Relaxed surfaces of RuO2 (Pa-3)

Miller indices refer to the conventional cell with roughly a = 4.9 Å. A slab's termination, or an adsorbate's site, needn't be the most stable one. Unless it was free, the lattice is the bulk crystal's, which may come from another functional.

A (111) slab (32 O and 16 Ru atoms, net moment 0.9 μB), relaxed in r2SCAN:
48
Lattice="6.8505 0 0 -3.4194 5.9419 0 0 0 24.7893" pbc="T T F"
O 4.381 0.553 7.302
O 1.692 1.889 7.31
O 4.196 3.538 7.288
O 0.005 0.005 8.041
Ru 3.427 1.991 8.112
Ru 0.063 1.972 8.245
O -0.013 3.985 8.188
Ru 1.695 5.034 8.249
Ru -1.765 4.916 8.256
O 2.696 0.398 9.203
O 5.159 2.162 9.188
O 2.398 3.433 9.191
O 0.686 1.61 10.014
O -2.4 4.549 10.022
O 1.704 5.766 10.023
O -0.005 3.978 10.839
Ru -0.01 0.016 10.995
Ru 3.388 0.025 10.99
Ru 1.717 3.01 10.991
Ru 5.138 2.966 10.993
O 3.412 2.004 11.132
O 1.687 0.221 11.976
O 5.808 1.402 11.979
O 2.739 4.383 11.983
O 1.019 2.602 12.81
O -1.71 3.783 12.813
O 0.668 5.563 12.806
O 3.415 2 13.658
Ru 1.689 1.038 13.796
Ru 5.11 0.994 13.798
Ru -0.014 3.988 13.794
Ru 3.439 3.979 13.799
O 6.833 0.026 13.95
O -0.71 2.394 14.775
O 1.704 4.18 14.767
O -1.043 5.397 14.768
O 4.429 0.571 15.598
O 1.668 1.842 15.602
O 4.131 3.606 15.586
Ru -0.087 2.032 16.545
Ru 1.713 4.912 16.54
Ru -1.678 5.03 16.534
O -0.01 0.019 16.602
Ru 3.4 2.013 16.677
O -0.029 4 16.748
O 2.631 0.466 17.501
O 5.135 2.115 17.48
O 2.446 3.452 17.487

A (100) slab (24 O and 12 Ru atoms), relaxed in r2SCAN:
36
Lattice="4.8399 0 0 0 4.8553 0 0 0 27.991" pbc="T T F"
O 1.579 0.832 7.263
O 0.84 3.259 7.264
Ru 2.336 2.374 7.98
Ru 0.084 4.802 7.98
O 4.096 1.674 8.636
O 3.164 4.101 8.636
O 1.69 1.71 9.667
O 0.73 4.138 9.667
Ru 4.819 2.427 10.353
Ru 2.441 4.854 10.353
O 4.109 0.715 11.087
O 3.151 3.143 11.087
O 1.694 0.719 12.06
O 0.725 3.147 12.06
Ru 2.416 2.419 12.784
Ru 0.004 4.847 12.784
O 4.11 1.699 13.508
O 3.149 4.126 13.508
O 1.69 1.699 14.483
O 0.73 4.126 14.483
Ru 4.836 2.419 15.207
Ru 2.424 4.847 15.207
O 4.114 0.719 15.931
O 3.145 3.147 15.931
O 1.689 0.715 16.904
O 0.731 3.143 16.904
Ru 2.399 2.427 17.638
Ru 0.021 4.855 17.638
O 4.11 1.71 18.324
O 3.15 4.138 18.324
O 1.676 1.674 19.355
O 0.744 4.101 19.355
Ru 4.756 2.374 20.011
Ru 2.503 4.801 20.011
O 4 0.831 20.727
O 3.26 3.259 20.728

A (211) slab (48 O and 24 Ru atoms, net moment 1.7 μB), relaxed in r2SCAN with the first 30 atoms held:
72
Lattice="6.8555 0 0 -0.0217 8.3966 0 0 0 26.6959" pbc="T T F"
Ru 1.73 0.001 11.168
Ru 5.158 0.001 11.168
O 1.716 2.942 11.168
O 1.723 5.456 11.167
O 0.007 0.981 11.363
O 5.829 6.574 11.569
O 4.121 4.613 11.764
Ru 0.011 2.8 12.157
Ru 3.439 2.8 12.157
O 2.757 0.988 12.551
O 1.027 7.423 12.746
O 0.014 4.619 12.952
O 5.154 0.144 13.148
O 5.162 2.658 13.146
Ru 1.719 5.599 13.147
Ru 5.147 5.599 13.147
O 3.424 6.579 13.342
O 2.412 3.775 13.548
O 0.704 1.814 13.743
Ru 0.022 0.001 14.137
Ru 3.45 0.001 14.137
O 6.174 6.585 14.53
O 4.465 4.624 14.725
O 3.453 1.82 14.931
Ru 1.73 2.8 15.126
Ru 5.158 2.8 15.126
O 1.716 5.742 15.127
O 1.723 8.256 15.126
O 0.007 3.78 15.321
O 5.851 0.977 15.528
O 1.594 0.175 7.34
O 4.138 1.763 7.916
Ru 3.323 0.074 8.238
Ru 0.036 0.045 8.316
O 2.932 6.698 8.637
O 6.826 1.914 8.803
O 0.908 4.515 8.825
Ru 5.05 2.774 9.219
O 5.121 8.23 9.195
Ru 1.691 2.86 9.254
O 3.377 3.818 9.329
O 5.174 5.673 9.269
O 2.387 1.031 9.644
O 0.679 7.379 9.747
Ru 6.834 5.534 10.11
Ru 3.47 5.644 10.112
O 6.135 3.746 10.604
O 4.452 1.821 10.762
O 3.435 7.428 11
O 4.137 7.433 15.739
Ru 0.022 5.6 16.105
Ru 3.463 5.616 16.114
O 2.767 3.796 16.508
O 1.025 1.828 16.655
O 0.029 7.427 16.941
Ru 1.719 0.059 17.038
O 5.116 2.949 17.087
O 5.17 5.417 17.093
Ru 5.191 0.005 17.215
O 3.406 0.965 17.457
O 2.494 6.678 17.481
O 0.732 4.609 17.633
Ru 3.376 2.868 18.067
Ru 0.009 2.756 18.156
O 6.148 1.075 18.482
O 4.745 7.279 18.672
Ru 1.686 5.703 18.886
O 1.749 2.605 18.962
O 3.366 4.682 18.969
Ru 5.19 5.538 19.05
O 5.813 3.78 19.366
O 0.122 6.115 19.662

A (221) slab (56 O and 28 Ru atoms, net moment 0.8 μB), relaxed in r2SCAN with the first 33 atoms held:
84
Lattice="6.8505 0 0 -3.4194 10.297 0 0 0 26.3743" pbc="T T F"
Ru 1.727 0.559 11.011
Ru 5.153 0.559 11.011
O 1.735 7.543 11.089
O 2.414 5.028 11.255
O 0.02 1.468 11.416
O -2.721 9.249 11.582
Ru 0.018 3.418 11.819
Ru 3.443 3.418 11.819
O -0.663 7.884 12.055
O 0.015 5.369 12.222
O 4.472 1.809 12.382
O 1.731 9.59 12.549
Ru -1.692 6.277 12.626
Ru 1.733 6.277 12.626
O 1.735 2.965 12.704
O 2.414 0.449 12.87
O 3.451 7.186 13.031
O 4.13 4.67 13.197
Ru 0.023 9.136 13.434
Ru 3.449 9.136 13.434
O -0.663 3.305 13.67
O 0.015 0.79 13.837
O 1.052 7.527 13.997
Ru 1.733 1.699 14.241
Ru 5.158 1.699 14.241
O 1.731 5.011 14.164
O -1.684 8.683 14.319
O -1.005 6.167 14.485
O 3.451 2.607 14.646
O 4.13 0.092 14.812
Ru 0.023 4.558 15.049
Ru 3.449 4.558 15.049
O 2.768 9.024 15.285
O 6.009 1.131 7.298
O 3.532 9.056 7.273
O 1.724 2.667 7.78
Ru 1.847 9.748 7.817
O 3.39 0.435 7.905
Ru -1.724 9.721 7.946
O -0.954 3.937 8.095
O 0.747 8.325 8.379
Ru -0.008 2.346 8.509
Ru 3.377 2.296 8.63
O 2.738 6.675 8.933
O 3.446 4.222 8.989
O 1.021 0.66 9.185
O -1.733 8.301 9.234
Ru -1.673 5.056 9.438
O 5.118 1.847 9.509
Ru 1.786 5.141 9.462
O 2.459 9.611 9.641
O 0.046 6.045 9.672
O 0.717 3.535 9.999
Ru 0.044 8.003 10.128
Ru 3.415 7.931 10.171
O 2.75 2.166 10.437
O 0.013 9.943 10.578
O 4.483 6.352 10.782
O 5.158 3.871 10.942
O 3.475 6.512 15.432
O 1.052 2.94 15.613
O 1.76 0.43 15.746
Ru 1.782 7.42 15.898
Ru -1.696 7.476 15.907
O 5.158 4.127 15.959
O 5.842 1.649 16.07
O 0.069 8.312 16.336
O 0.711 5.792 16.393
Ru 0.096 10.264 16.614
Ru -3.38 10.273 16.74
O 2.7 4.421 16.861
O -2.369 8.76 17.145
O 3.425 1.886 17.194
Ru 1.692 2.781 17.416
Ru 5.133 2.885 17.438
O -1.66 6.251 17.54
O 1.727 10.012 17.503
O 2.486 7.166 17.643
O 0.795 1.21 17.969
O 0.023 3.668 17.966
Ru 0.074 5.574 18.147
Ru 3.325 5.596 18.258
O 4.361 4.051 18.694
O 1.643 5.298 19.109
